Relaxed surfaces of Pd7Se2 (P21/c)

Miller indices refer to the conventional cell with roughly a = 5.5 Å, b = 5.4 Å, c = 9.4 Å, beta = 93.6°. A slab's termination, or an adsorbate's site, needn't be the most stable one. Unless it was free, the lattice is the bulk crystal's, which may come from another functional.

A (012) slab (42 Pd and 12 Se atoms), relaxed in RPBE with the first 20 atoms held:
54
Lattice="5.6748 0 0 -0.5872 14.5849 0 0 0 24.8733" pbc="T T F"
Pd -0.062 7.749 10.496
Pd 5.088 10.492 10.759
Pd 4.563 13.235 11.022
Pd 2.804 0.586 11.129
Pd 1.989 11.852 11.498
Pd 1.342 3.326 11.574
Pd 4.856 5.172 11.704
Pd 3.452 7.652 12.343
Se 3.763 3.051 12.46
Se 1.031 6.739 12.508
Pd 5.381 1.154 12.568
Se 3.47 10.153 12.629
Se 0.737 13.841 12.676
Pd 1.048 9.24 12.793
Pd -0.356 11.721 13.432
Pd 2.511 5.041 13.638
Pd 3.158 13.566 13.562
Pd 2.283 1.721 14.008
Pd -0.062 3.657 14.114
Pd 5.088 6.4 14.378
Pd 0.023 0.085 7.318
Pd 4.915 2.769 7.52
Se 3.681 6.842 7.511
Pd 2.703 4.569 7.797
Pd 1.397 7.716 8.042
Pd 2.49 1.417 8.281
Pd 4.503 8.989 8.368
Se 0.847 10.591 8.649
Pd 5.441 5.434 8.739
Pd 3.394 11.647 8.856
Se 3.369 14.11 8.894
Se 1.042 3.323 9.042
Pd 0.955 13.094 9.119
Pd 0.088 1.147 9.871
Pd 2.99 6.414 9.922
Pd 3.78 3.208 10.034
Pd 2.327 9.309 10.169
Pd 4.637 9.229 14.623
Pd 2.092 11.019 14.66
Pd 2.113 7.582 14.974
Pd 0.634 13.834 15.081
Pd 4.878 1.227 15.398
Pd 3.56 3.757 15.994
Pd 1.184 5.154 16.164
Pd 4.434 11.807 16.17
Se 3.534 6.249 16.465
Se 0.58 10.066 16.54
Se 3.093 13.925 16.463
Pd 2.106 1.386 16.718
Se 0.242 3.012 16.814
Pd -0.216 7.773 16.854
Pd 2.958 9.381 16.889
Pd 1.547 12.212 17.238
Pd -0.422 14.178 17.62

A (012) slab (42 Pd and 12 Se atoms), relaxed in RPBE with the first 25 atoms held:
54
Lattice="5.6748 0 0 -0.5872 14.5849 0 0 0 24.8733" pbc="T T F"
Pd 0.023 0.085 6.068
Pd 4.915 2.769 6.27
Se 3.681 6.842 6.261
Pd 2.703 4.569 6.547
Pd 1.397 7.716 6.792
Pd 2.49 1.417 7.031
Pd 4.503 8.989 7.118
Se 0.847 10.591 7.399
Pd 5.441 5.434 7.489
Pd 3.394 11.647 7.606
Se 3.369 14.11 7.644
Se 1.042 3.323 7.792
Pd 0.955 13.094 7.869
Pd 0.088 1.147 8.621
Pd 2.99 6.414 8.672
Pd 3.78 3.208 8.784
Pd 2.327 9.309 8.919
Pd -0.062 7.749 9.246
Pd 5.088 10.492 9.509
Pd 4.563 13.235 9.772
Pd 2.804 0.586 9.879
Pd 1.989 11.852 10.248
Pd 1.342 3.326 10.324
Pd 4.856 5.172 10.454
Pd 3.452 7.652 11.093
Se 3.828 3.05 11.234
Se 0.955 6.688 11.321
Se 0.78 13.765 11.303
Pd 5.393 1.099 11.444
Se 3.438 10.128 11.357
Pd 0.917 9.173 11.489
Pd 5.179 11.764 12.164
Pd 2.547 4.975 12.308
Pd 2.317 1.793 12.622
Pd 0.028 3.651 12.802
Pd 3.124 13.739 12.828
Pd 4.874 6.386 13.201
Pd 2.01 10.905 13.337
Pd 4.592 9.265 13.405
Pd 1.965 7.517 13.587
Pd 0.36 14.05 13.656
Pd 4.838 1.523 14.298
Pd 3.801 4.103 14.837
Pd 1.152 5.094 14.867
Pd 4.303 11.872 14.924
Se 0.486 10.144 15.268
Se 3.075 14.095 15.309
Pd 2.121 1.605 15.355
Se 3.302 6.52 15.396
Pd -0.166 7.764 15.569
Pd 2.819 9.207 15.591
Pd 1.416 12.382 15.7
Se 0.229 3.088 15.907
Pd -0.381 14.363 16.29

A (012) slab (42 Pd and 12 Se atoms), relaxed in RPBE with the first 29 atoms held:
54
Lattice="5.6748 0 0 -0.5872 14.5849 0 0 0 24.8733" pbc="T T F"
Pd -0.422 14.178 6.004
Pd 1.547 12.212 6.385
Pd 2.958 9.381 6.734
Se 0.242 3.012 6.809
Pd -0.216 7.773 6.769
Pd 2.106 1.386 6.905
Se 0.58 10.066 7.084
Se 3.534 6.249 7.158
Se 3.093 13.925 7.16
Pd 1.184 5.154 7.46
Pd 4.434 11.807 7.453
Pd 3.56 3.757 7.629
Pd 4.878 1.227 8.225
Pd 0.634 13.834 8.543
Pd 2.113 7.582 8.65
Pd 4.637 9.229 9
Pd 2.092 11.019 8.963
Pd 5.088 6.4 9.246
Pd -0.062 3.657 9.509
Pd 2.283 1.721 9.616
Pd 2.511 5.041 9.985
Pd 3.158 13.566 10.061
Pd -0.356 11.721 10.191
Pd 1.048 9.24 10.83
Se 0.737 13.841 10.947
Se 3.47 10.153 10.995
Pd 5.381 1.154 11.055
Se 1.031 6.739 11.116
Se 3.763 3.051 11.163
Pd 3.524 7.683 11.266
Pd 4.876 5.198 11.925
Pd 1.95 11.877 12.045
Pd 1.333 3.233 12.152
Pd 2.784 0.53 12.531
Pd 4.501 13.198 12.59
Pd 5.218 10.47 12.924
Pd 0.034 7.654 13.106
Pd 2.39 9.319 13.369
Pd 3.843 3.195 13.584
Pd 3.045 6.456 13.719
Pd 0.065 1.079 13.766
Pd 0.924 12.986 14.488
Se 0.987 3.275 14.648
Pd 3.392 11.589 14.733
Se 3.334 14.048 14.744
Pd -0.209 5.439 14.955
Se 0.922 10.449 15.04
Pd 4.497 8.884 15.203
Pd 2.483 1.394 15.319
Pd 1.464 7.823 15.584
Pd 2.705 4.546 15.784
Pd 4.868 2.718 16.147
Se 3.674 6.793 16.187
Pd 0.021 0.021 16.294

A (012) slab with H added as an adsorbate (1 H, 84 Pd and 24 Se atoms), relaxed in RPBE with the first 58 atoms held:
109
Lattice="11.3495 0 0 -0.5872 14.5849 0 0 0 24.8733" pbc="T T F"
Pd -0.422 14.178 6.004
Pd 5.253 14.178 6.004
Pd 1.547 12.212 6.385
Pd 7.221 12.212 6.385
Pd 2.958 9.381 6.734
Pd 8.633 9.381 6.734
Se 0.242 3.012 6.809
Se 5.917 3.012 6.809
Pd -0.216 7.773 6.769
Pd 5.459 7.773 6.769
Pd 2.106 1.386 6.905
Pd 7.78 1.386 6.905
Se 0.58 10.066 7.084
Se 6.255 10.066 7.084
Se 3.534 6.249 7.158
Se 9.209 6.249 7.158
Se 3.093 13.925 7.16
Se 8.768 13.925 7.16
Pd 1.184 5.154 7.46
Pd 6.859 5.154 7.46
Pd 4.434 11.807 7.453
Pd 10.109 11.807 7.453
Pd 3.56 3.757 7.629
Pd 9.235 3.757 7.629
Pd 4.878 1.227 8.225
Pd 10.553 1.227 8.225
Pd 0.634 13.834 8.543
Pd 6.308 13.834 8.543
Pd 2.113 7.582 8.65
Pd 7.788 7.582 8.65
Pd 4.637 9.229 9
Pd 10.312 9.229 9
Pd 2.092 11.019 8.963
Pd 7.767 11.019 8.963
Pd 5.088 6.4 9.246
Pd 10.762 6.4 9.246
Pd -0.062 3.657 9.509
Pd 5.612 3.657 9.509
Pd 2.283 1.721 9.616
Pd 7.958 1.721 9.616
Pd 2.511 5.041 9.985
Pd 8.186 5.041 9.985
Pd 3.158 13.566 10.061
Pd 8.833 13.566 10.061
Pd -0.356 11.721 10.191
Pd 5.319 11.721 10.191
Pd 1.048 9.24 10.83
Pd 6.723 9.24 10.83
Se 0.737 13.841 10.947
Se 6.412 13.841 10.947
Se 3.47 10.153 10.995
Se 9.145 10.153 10.995
Pd 5.381 1.154 11.055
Pd 11.056 1.154 11.055
Se 1.031 6.739 11.116
Se 6.705 6.739 11.116
Se 3.763 3.051 11.163
Se 9.438 3.051 11.163
Pd 9.163 7.665 11.247
Pd 3.587 7.716 11.341
Pd 4.886 5.205 11.945
Pd 10.539 5.201 11.923
Pd 1.951 11.873 12.042
Pd 6.983 3.263 12.139
Pd 7.62 11.9 12.06
Pd 1.302 3.264 12.262
Pd 2.77 0.583 12.451
Pd 8.44 0.546 12.577
Pd 4.49 13.184 12.587
Pd 10.179 13.233 12.592
Pd 5.213 10.442 12.916
Pd 10.868 10.51 12.921
Pd 2.307 5.844 13.034
Pd -0.046 7.704 13.075
Pd 5.811 7.652 13.121
Pd 2.338 9.329 13.401
Pd 8.131 9.356 13.38
Pd 3.846 3.185 13.589
Pd 9.465 3.179 13.555
Pd 8.558 6.36 13.675
Pd 0.059 1.102 13.775
Pd 5.748 1.057 13.768
Pd 0.954 12.997 14.472
Pd 6.574 13.032 14.526
Se 6.383 3.379 14.572
Pd 9.065 11.678 14.728
Se 1.164 3.253 14.816
Pd 11.128 5.38 14.804
Pd 3.403 11.522 14.751
Se 3.438 13.954 14.764
Se 8.94 14.163 14.751
Se 0.878 10.517 15.014
Se 6.6 10.463 15.011
Pd 5.466 5.646 15.076
Pd 4.508 8.827 15.18
Pd 10.225 8.862 15.239
Pd 2.52 1.229 15.257
Pd 1.748 7.481 15.31
Pd 8.01 1.533 15.415
Pd 2.801 4.879 15.627
Pd 7.208 7.925 15.629
Pd 8.277 4.441 15.792
Se 9.345 6.691 16.029
Pd 10.494 2.663 16.076
Pd 4.697 2.822 16.195
Pd -0.554 14.556 16.272
Pd 5.652 0.133 16.356
Se 3.822 6.936 16.538
H 8.767 2.767 16.574

A (012) slab with H added as an adsorbate (1 H, 84 Pd and 24 Se atoms), relaxed in RPBE with the first 58 atoms held:
109
Lattice="11.3495 0 0 -0.5872 14.5849 0 0 0 24.8733" pbc="T T F"
Pd -0.422 14.178 6.004
Pd 5.253 14.178 6.004
Pd 1.547 12.212 6.385
Pd 7.221 12.212 6.385
Pd 2.958 9.381 6.734
Pd 8.633 9.381 6.734
Se 0.242 3.012 6.809
Se 5.917 3.012 6.809
Pd -0.216 7.773 6.769
Pd 5.459 7.773 6.769
Pd 2.106 1.386 6.905
Pd 7.78 1.386 6.905
Se 0.58 10.066 7.084
Se 6.255 10.066 7.084
Se 3.534 6.249 7.158
Se 9.209 6.249 7.158
Se 3.093 13.925 7.16
Se 8.768 13.925 7.16
Pd 1.184 5.154 7.46
Pd 6.859 5.154 7.46
Pd 4.434 11.807 7.453
Pd 10.109 11.807 7.453
Pd 3.56 3.757 7.629
Pd 9.235 3.757 7.629
Pd 4.878 1.227 8.225
Pd 10.553 1.227 8.225
Pd 0.634 13.834 8.543
Pd 6.308 13.834 8.543
Pd 2.113 7.582 8.65
Pd 7.788 7.582 8.65
Pd 4.637 9.229 9
Pd 10.312 9.229 9
Pd 2.092 11.019 8.963
Pd 7.767 11.019 8.963
Pd 5.088 6.4 9.246
Pd 10.762 6.4 9.246
Pd -0.062 3.657 9.509
Pd 5.612 3.657 9.509
Pd 2.283 1.721 9.616
Pd 7.958 1.721 9.616
Pd 2.511 5.041 9.985
Pd 8.186 5.041 9.985
Pd 3.158 13.566 10.061
Pd 8.833 13.566 10.061
Pd -0.356 11.721 10.191
Pd 5.319 11.721 10.191
Pd 1.048 9.24 10.83
Pd 6.723 9.24 10.83
Se 0.737 13.841 10.947
Se 6.412 13.841 10.947
Se 3.47 10.153 10.995
Se 9.145 10.153 10.995
Pd 5.381 1.154 11.055
Pd 11.056 1.154 11.055
Se 1.031 6.739 11.116
Se 6.705 6.739 11.116
Se 3.763 3.051 11.163
Se 9.438 3.051 11.163
Pd 9.171 7.681 11.225
Pd 3.562 7.708 11.339
Pd 10.52 5.225 11.912
Pd 4.877 5.159 11.969
Pd 1.965 11.888 12.049
Pd 1.29 3.324 12.099
Pd 7.604 11.857 12.067
Pd 7.009 3.264 12.18
Pd 8.438 0.613 12.49
Pd 2.821 0.483 12.555
Pd 4.533 13.189 12.562
Pd 10.106 13.297 12.663
Pd 5.21 10.41 12.919
Pd 10.857 10.541 12.918
Pd 2.309 5.832 13.045
Pd 5.754 7.604 13.116
Pd -0.027 7.723 13.072
Pd 8.099 9.247 13.398
Pd 2.326 9.391 13.423
Pd 3.683 3.081 13.611
Pd 9.562 3.164 13.564
Pd 0.234 1.144 13.702
Pd 8.677 6.442 13.686
Pd 5.737 1.12 13.76
Pd 0.97 13.052 14.433
Se 1.136 3.25 14.671
Se 6.584 3.362 14.663
Pd 8.967 11.528 14.745
Pd 3.49 11.606 14.748
Pd 6.383 12.775 14.662
Se 8.648 13.96 14.68
Pd -0.188 5.381 14.807
Se 3.487 14.046 14.753
Pd 5.372 5.519 14.988
Se 0.877 10.607 15.01
Se 6.561 10.278 15.063
Pd 4.459 8.802 15.181
Pd 10.298 8.903 15.239
Pd 8.137 1.5 15.317
Pd 1.78 7.48 15.291
Pd 2.461 1.232 15.506
Pd 7.118 7.745 15.645
Pd 2.73 4.817 15.659
Pd 8.405 4.519 15.756
Pd 10.594 2.722 16.088
Pd 4.754 2.833 16.134
Se 9.399 6.769 16.077
Pd 10.604 14.575 16.124
Pd 5.739 0.201 16.35
Se 3.841 6.859 16.505
H 1.402 0.441 16.664

A (012) slab with H added as an adsorbate (1 H, 84 Pd and 24 Se atoms), relaxed in RPBE with the first 50 atoms held:
109
Lattice="11.3495 0 0 -0.5872 14.5849 0 0 0 24.8733" pbc="T T F"
Pd 0.023 0.085 6.068
Pd 5.698 0.085 6.068
Pd 4.915 2.769 6.27
Pd 10.59 2.769 6.27
Se 3.681 6.842 6.261
Se 9.356 6.842 6.261
Pd 2.703 4.569 6.547
Pd 8.378 4.569 6.547
Pd 1.397 7.716 6.792
Pd 7.072 7.716 6.792
Pd 2.49 1.417 7.031
Pd 8.165 1.417 7.031
Pd 4.503 8.989 7.118
Pd 10.178 8.989 7.118
Se 0.847 10.591 7.399
Se 6.522 10.591 7.399
Pd 5.441 5.434 7.489
Pd 11.115 5.434 7.489
Pd 3.394 11.647 7.606
Pd 9.068 11.647 7.606
Se 3.369 14.11 7.644
Se 9.043 14.11 7.644
Se 1.042 3.323 7.792
Se 6.717 3.323 7.792
Pd 0.955 13.094 7.869
Pd 6.629 13.094 7.869
Pd 0.088 1.147 8.621
Pd 5.762 1.147 8.621
Pd 2.99 6.414 8.672
Pd 8.664 6.414 8.672
Pd 3.78 3.208 8.784
Pd 9.455 3.208 8.784
Pd 2.327 9.309 8.919
Pd 8.001 9.309 8.919
Pd -0.062 7.749 9.246
Pd 5.612 7.749 9.246
Pd 5.088 10.492 9.509
Pd 10.762 10.492 9.509
Pd 4.563 13.235 9.772
Pd 10.238 13.235 9.772
Pd 2.804 0.586 9.879
Pd 8.479 0.586 9.879
Pd 1.989 11.852 10.248
Pd 7.664 11.852 10.248
Pd 1.342 3.326 10.324
Pd 7.017 3.326 10.324
Pd 4.856 5.172 10.454
Pd 10.531 5.172 10.454
Pd 3.452 7.652 11.093
Pd 9.127 7.652 11.093
Se 1.152 6.606 11.007
Se 3.801 3.043 11.222
Se 9.548 3.03 11.226
Se 6.791 6.616 11.163
Se 3.428 10.095 11.329
Se 9.049 10.164 11.301
Se 0.762 13.74 11.29
Se 6.45 13.761 11.299
Pd 5.445 1.131 11.401
Pd 11.084 1.112 11.46
Pd 6.599 9.07 11.581
Pd 0.918 9.059 11.721
Pd -0.425 11.665 12.205
Pd 5.111 11.786 12.166
Pd 8.281 4.844 12.38
Pd 2.595 4.993 12.385
Pd 8.027 1.737 12.574
Pd 2.242 1.883 12.646
Pd 3.092 13.868 12.598
Pd 5.698 3.586 12.781
Pd -0.018 3.784 12.848
Pd 8.854 13.693 12.78
Pd 10.989 6.638 12.97
Pd 5.15 6.401 13.125
Pd 2.245 11.253 13.112
Pd 9.863 9.269 13.363
Pd 7.512 11.004 13.412
Pd 4.541 9.286 13.495
Pd 0.332 14.052 13.647
Pd 2.321 7.547 13.702
Pd 6.058 14.048 13.659
Pd 8.073 7.169 13.764
Pd 4.639 1.441 14.181
Pd 10.461 1.658 14.327
Pd 0.857 9.558 14.633
Pd 3.773 3.994 14.827
Pd 9.687 4.806 14.927
Pd 1.221 5.295 14.928
Pd 9.841 11.821 14.93
Pd 4.274 12.073 14.931
Pd 6.779 4.741 15.007
Se 2.706 14.036 15.14
Se 8.67 14.205 15.203
Pd 7.754 1.686 15.297
Se 3.711 6.39 15.287
Se 5.974 10.241 15.306
Pd 1.9 1.637 15.362
Pd 5.924 7.695 15.518
Pd 10.435 7.535 15.589
Pd 1.258 12.107 15.553
Pd 8.274 9.352 15.749
Se 0.162 3.315 15.833
Pd 7.049 12.436 15.865
Se 5.667 2.741 16.045
Se 8.198 6.512 16.135
Pd -0.478 14.219 16.23
Pd 5.136 14.535 16.22
Se 10.644 9.99 16.399
H 6.035 13.3 16.978

A (012) slab (84 Pd and 24 Se atoms), relaxed in RPBE with the first 58 atoms held:
108
Lattice="11.3495 0 0 -0.5872 14.5849 0 0 0 24.8733" pbc="T T F"
Pd -0.422 14.178 6.004
Pd 5.253 14.178 6.004
Pd 1.547 12.212 6.385
Pd 7.221 12.212 6.385
Pd 2.958 9.381 6.734
Pd 8.633 9.381 6.734
Se 0.242 3.012 6.809
Se 5.917 3.012 6.809
Pd -0.216 7.773 6.769
Pd 5.459 7.773 6.769
Pd 2.106 1.386 6.905
Pd 7.78 1.386 6.905
Se 0.58 10.066 7.084
Se 6.255 10.066 7.084
Se 3.534 6.249 7.158
Se 9.209 6.249 7.158
Se 3.093 13.925 7.16
Se 8.768 13.925 7.16
Pd 1.184 5.154 7.46
Pd 6.859 5.154 7.46
Pd 4.434 11.807 7.453
Pd 10.109 11.807 7.453
Pd 3.56 3.757 7.629
Pd 9.235 3.757 7.629
Pd 4.878 1.227 8.225
Pd 10.553 1.227 8.225
Pd 0.634 13.834 8.543
Pd 6.308 13.834 8.543
Pd 2.113 7.582 8.65
Pd 7.788 7.582 8.65
Pd 4.637 9.229 9
Pd 10.312 9.229 9
Pd 2.092 11.019 8.963
Pd 7.767 11.019 8.963
Pd 5.088 6.4 9.246
Pd 10.762 6.4 9.246
Pd -0.062 3.657 9.509
Pd 5.612 3.657 9.509
Pd 2.283 1.721 9.616
Pd 7.958 1.721 9.616
Pd 2.511 5.041 9.985
Pd 8.186 5.041 9.985
Pd 3.158 13.566 10.061
Pd 8.833 13.566 10.061
Pd -0.356 11.721 10.191
Pd 5.319 11.721 10.191
Pd 1.048 9.24 10.83
Pd 6.723 9.24 10.83
Se 0.737 13.841 10.947
Se 6.412 13.841 10.947
Se 3.47 10.153 10.995
Se 9.145 10.153 10.995
Pd 5.381 1.154 11.055
Pd 11.056 1.154 11.055
Se 1.031 6.739 11.116
Se 6.705 6.739 11.116
Se 3.763 3.051 11.163
Se 9.438 3.051 11.163
Pd 9.172 7.67 11.218
Pd 3.596 7.702 11.314
Pd 10.53 5.218 11.893
Pd 4.928 5.177 11.957
Pd 1.949 11.881 12.033
Pd 7.606 11.895 12.063
Pd 7.037 3.2 12.223
Pd 1.255 3.285 12.289
Pd 2.785 0.618 12.369
Pd 8.424 0.515 12.551
Pd 4.453 13.233 12.595
Pd 10.142 13.222 12.582
Pd 10.879 10.508 12.924
Pd 2.337 5.846 13.031
Pd 5.23 10.457 12.953
Pd 5.794 7.639 13.121
Pd -0.026 7.696 13.087
Pd 8.137 9.301 13.347
Pd 2.369 9.311 13.371
Pd 9.724 3.106 13.53
Pd 3.79 3.188 13.58
Pd 8.735 6.452 13.693
Pd 0.229 0.992 13.776
Pd 5.715 1.121 13.843
Pd 0.885 12.945 14.445
Pd 6.522 13.023 14.584
Se 6.582 3.387 14.695
Pd 3.305 11.554 14.667
Pd 8.964 11.614 14.695
Pd -0.087 5.292 14.785
Se 8.994 14.085 14.77
Se 1.402 2.969 14.85
Pd 5.403 5.582 15.02
Se 6.651 10.35 15.038
Se 0.913 10.48 15.017
Se 4.047 13.813 15.114
Pd 2.815 0.907 15.171
Pd 4.522 8.81 15.192
Pd 10.223 8.895 15.233
Pd 8.231 1.544 15.266
Pd 1.756 7.509 15.324
Pd 2.723 4.88 15.637
Pd 7.251 7.831 15.616
Pd 8.514 4.453 15.693
Se 9.52 6.679 16.043
Pd 10.687 2.677 16.074
Pd 4.72 2.882 16.142
Pd -0.49 14.563 16.28
Se 3.839 6.898 16.52
Pd 6.071 0.482 16.575

A (012) slab with O2H added as an adsorbate (1 H, 2 O, 84 Pd and 24 Se atoms), relaxed in RPBE with the first 58 atoms held:
111
Lattice="11.3495 0 0 -0.5872 14.5849 0 0 0 24.8733" pbc="T T F"
Pd -0.422 14.178 6.004
Pd 5.253 14.178 6.004
Pd 1.547 12.212 6.385
Pd 7.221 12.212 6.385
Pd 2.958 9.381 6.734
Pd 8.633 9.381 6.734
Se 0.242 3.012 6.809
Se 5.917 3.012 6.809
Pd -0.216 7.773 6.769
Pd 5.459 7.773 6.769
Pd 2.106 1.386 6.905
Pd 7.78 1.386 6.905
Se 0.58 10.066 7.084
Se 6.255 10.066 7.084
Se 3.534 6.249 7.158
Se 9.209 6.249 7.158
Se 3.093 13.925 7.16
Se 8.768 13.925 7.16
Pd 1.184 5.154 7.46
Pd 6.859 5.154 7.46
Pd 4.434 11.807 7.453
Pd 10.109 11.807 7.453
Pd 3.56 3.757 7.629
Pd 9.235 3.757 7.629
Pd 4.878 1.227 8.225
Pd 10.553 1.227 8.225
Pd 0.634 13.834 8.543
Pd 6.308 13.834 8.543
Pd 2.113 7.582 8.65
Pd 7.788 7.582 8.65
Pd 4.637 9.229 9
Pd 10.312 9.229 9
Pd 2.092 11.019 8.963
Pd 7.767 11.019 8.963
Pd 5.088 6.4 9.246
Pd 10.762 6.4 9.246
Pd -0.062 3.657 9.509
Pd 5.612 3.657 9.509
Pd 2.283 1.721 9.616
Pd 7.958 1.721 9.616
Pd 2.511 5.041 9.985
Pd 8.186 5.041 9.985
Pd 3.158 13.566 10.061
Pd 8.833 13.566 10.061
Pd -0.356 11.721 10.191
Pd 5.319 11.721 10.191
Pd 1.048 9.24 10.83
Pd 6.723 9.24 10.83
Se 0.737 13.841 10.947
Se 6.412 13.841 10.947
Se 3.47 10.153 10.995
Se 9.145 10.153 10.995
Pd 5.381 1.154 11.055
Pd 11.056 1.154 11.055
Se 1.031 6.739 11.116
Se 6.705 6.739 11.116
Se 3.763 3.051 11.163
Se 9.438 3.051 11.163
Pd 3.518 7.674 11.272
Pd 9.204 7.686 11.265
Pd 10.542 5.213 11.921
Pd 4.855 5.167 11.971
Pd 1.961 11.882 12.038
Pd 7.625 11.872 12.048
Pd 7.021 3.242 12.127
Pd 1.311 3.275 12.083
Pd 8.451 0.56 12.509
Pd 2.776 0.499 12.609
Pd 4.506 13.2 12.582
Pd 10.155 13.242 12.611
Pd 5.223 10.475 12.929
Pd 10.894 10.483 12.917
Pd 0.081 7.662 13.118
Pd 5.694 7.654 13.098
Pd 2.411 9.347 13.372
Pd 8.058 9.296 13.365
Pd 3.705 3.097 13.619
Pd 9.557 3.186 13.571
Pd 3.011 6.476 13.736
Pd 8.801 6.502 13.74
Pd 0.178 1.114 13.762
Pd 5.751 1.11 13.756
Pd 0.901 12.951 14.446
Pd 6.543 12.926 14.514
Se 1.069 3.308 14.575
Se 6.705 3.343 14.613
Pd 3.429 11.634 14.746
Pd 9.042 11.568 14.717
Se 8.936 14.028 14.734
Se 3.348 14.094 14.709
Pd -0.149 5.432 14.943
Pd 5.438 5.452 14.953
Se 6.603 10.417 15.05
Se 0.935 10.461 15.038
Pd 4.505 8.887 15.207
Pd 10.189 8.906 15.196
Pd 8.163 1.437 15.303
Pd 2.495 1.438 15.577
Pd 7.151 7.781 15.582
Pd 1.487 7.872 15.617
Pd 2.725 4.572 15.826
Pd 8.435 4.566 15.769
Pd 4.929 2.73 16.097
Pd 10.6 2.725 16.09
Se 3.684 6.814 16.217
Se 9.408 6.808 16.201
Pd 5.711 0.028 16.281
Pd 10.7 14.534 16.261
O 1.675 0.384 17.363
O 1.359 1.305 18.49
H 1.877 0.87 19.195

A (012) slab with O2H added as an adsorbate (1 H, 2 O, 84 Pd and 24 Se atoms), relaxed in RPBE with the first 58 atoms held:
111
Lattice="11.3495 0 0 -0.5872 14.5849 0 0 0 24.8733" pbc="T T F"
Pd -0.422 14.178 6.004
Pd 5.253 14.178 6.004
Pd 1.547 12.212 6.385
Pd 7.221 12.212 6.385
Pd 2.958 9.381 6.734
Pd 8.633 9.381 6.734
Se 0.242 3.012 6.809
Se 5.917 3.012 6.809
Pd -0.216 7.773 6.769
Pd 5.459 7.773 6.769
Pd 2.106 1.386 6.905
Pd 7.78 1.386 6.905
Se 0.58 10.066 7.084
Se 6.255 10.066 7.084
Se 3.534 6.249 7.158
Se 9.209 6.249 7.158
Se 3.093 13.925 7.16
Se 8.768 13.925 7.16
Pd 1.184 5.154 7.46
Pd 6.859 5.154 7.46
Pd 4.434 11.807 7.453
Pd 10.109 11.807 7.453
Pd 3.56 3.757 7.629
Pd 9.235 3.757 7.629
Pd 4.878 1.227 8.225
Pd 10.553 1.227 8.225
Pd 0.634 13.834 8.543
Pd 6.308 13.834 8.543
Pd 2.113 7.582 8.65
Pd 7.788 7.582 8.65
Pd 4.637 9.229 9
Pd 10.312 9.229 9
Pd 2.092 11.019 8.963
Pd 7.767 11.019 8.963
Pd 5.088 6.4 9.246
Pd 10.762 6.4 9.246
Pd -0.062 3.657 9.509
Pd 5.612 3.657 9.509
Pd 2.283 1.721 9.616
Pd 7.958 1.721 9.616
Pd 2.511 5.041 9.985
Pd 8.186 5.041 9.985
Pd 3.158 13.566 10.061
Pd 8.833 13.566 10.061
Pd -0.356 11.721 10.191
Pd 5.319 11.721 10.191
Pd 1.048 9.24 10.83
Pd 6.723 9.24 10.83
Se 0.737 13.841 10.947
Se 6.412 13.841 10.947
Se 3.47 10.153 10.995
Se 9.145 10.153 10.995
Pd 5.381 1.154 11.055
Pd 11.056 1.154 11.055
Se 1.031 6.739 11.116
Se 6.705 6.739 11.116
Se 3.763 3.051 11.163
Se 9.438 3.051 11.163
Pd 9.156 7.697 11.244
Pd 3.601 7.758 11.493
Pd 10.499 5.23 11.92
Pd 4.889 5.184 11.994
Pd 7.575 11.839 12.048
Pd 1.285 3.313 12.094
Pd 1.982 11.882 12.069
Pd 7.012 3.253 12.235
Pd 8.435 0.663 12.422
Pd 2.895 0.446 12.554
Pd 4.61 13.125 12.602
Pd 10.086 13.302 12.643
Pd 10.808 10.494 12.849
Pd 5.112 10.264 12.939
Pd 2.29 5.781 13.054
Pd -0.008 7.71 13.076
Pd 5.997 7.526 13.2
Pd 3.669 3.094 13.62
Pd 9.644 3.075 13.55
Pd 2.158 9.517 13.626
Pd 8.044 9.474 13.581
Pd 0.382 1.071 13.689
Pd 5.664 1.105 13.737
Pd 8.755 6.574 13.733
Pd 0.973 13.03 14.481
Se 1.072 3.201 14.64
Se 8.403 13.889 14.555
Se 6.409 3.389 14.708
Pd 6.459 12.385 14.669
Se 3.365 14.081 14.706
Pd 11.121 5.329 14.794
Pd 3.579 11.65 14.79
Pd 5.239 5.58 15.043
Pd 9.425 11.652 14.954
Pd 4.32 8.493 15.115
Se 0.499 10.661 15.14
Pd 10.188 8.758 15.243
Se 6.28 9.975 15.234
Pd 8.063 1.513 15.259
Pd 1.707 7.379 15.296
Pd 8.363 4.499 15.636
Pd 2.165 1.131 15.744
Pd 2.674 4.687 15.702
Pd 7.173 7.625 15.76
Pd 10.304 14.377 15.918
Pd 10.566 2.609 16.08
Pd 4.749 2.538 16.194
Se 9.446 6.627 16.24
Pd 5.322 14.427 16.163
Se 3.643 6.73 16.655
O 3.412 1.482 17.468
O 2.802 2.361 18.501
H 2.649 1.696 19.202
